Relaxed surfaces of Ca2Ni7ZnP3 (I-4m2)

Miller indices refer to the conventional cell with roughly a = 3.9 Å, c = 24.5 Å. A slab's termination, or an adsorbate's site, needn't be the most stable one. Unless it was free, the lattice is the bulk crystal's, which may come from another functional.

A (001) slab (4 Ca, 14 Ni, 6 P and 2 Zn atoms), relaxed in r2SCAN with the first 12 atoms held:
26
Lattice="3.8631 0 0 0 7.7263 0 0 0 26.937" pbc="T T F"
Ca 1.932 1.932 11.784
Ca 1.932 5.795 11.784
P 0 0 12.877
P 0 3.863 12.877
Ni 1.932 0 14.054
Ni 0 1.932 14.069
Ni 1.932 3.863 14.054
Ni 0 5.795 14.069
Ni 0 0 15.605
Zn 1.932 1.932 15.605
Ni 0 3.863 15.605
Zn 1.932 5.795 15.605
Ca 1.932 0.001 8.353
Ni 1.932 2.719 9.193
Ni 1.932 5.006 9.19
P 0 1.839 9.462
P 0 5.886 9.459
Ni 0 3.864 10.324
Ni 0 7.724 10.638
Ni 0 1.928 17.103
Ni 1.932 3.902 17.156
Ni 0 5.799 17.187
Ni 1.932 7.689 17.158
P 0 0.011 18.241
P 0 3.854 18.229
Ca 1.932 1.933 19.25

A (001) slab (4 Ca, 14 Ni, 6 P and 2 Zn atoms), relaxed in r2SCAN with the first 10 atoms held:
26
Lattice="3.8631 0 0 0 7.7263 0 0 0 25.7945" pbc="T T F"
P 1.932 1.932 11.735
P 1.932 5.795 11.735
Ni 1.932 0 12.926
Ni 0 1.932 12.912
Ni 1.932 3.863 12.926
Ni 0 5.795 12.912
Zn 0 0 14.463
Ni 1.932 1.932 14.463
Zn 0 3.863 14.463
Ni 1.932 5.795 14.463
Ni 0 4.625 8.085
Ni 0 6.965 8.085
P 1.932 0.077 8.42
P 1.932 3.786 8.42
Ni 1.932 5.795 9.304
Ni 1.932 1.932 9.488
Ca 0 3.868 10.677
Ca 0 7.722 10.677
Ni 1.932 0 16.006
Ni 0 1.932 16.005
Ni 1.932 3.863 16.006
Ni 0 5.795 16.007
P 1.932 1.932 17.133
P 1.932 5.795 17.13
Ca 0 0 18.159
Ca 0 3.863 18.159
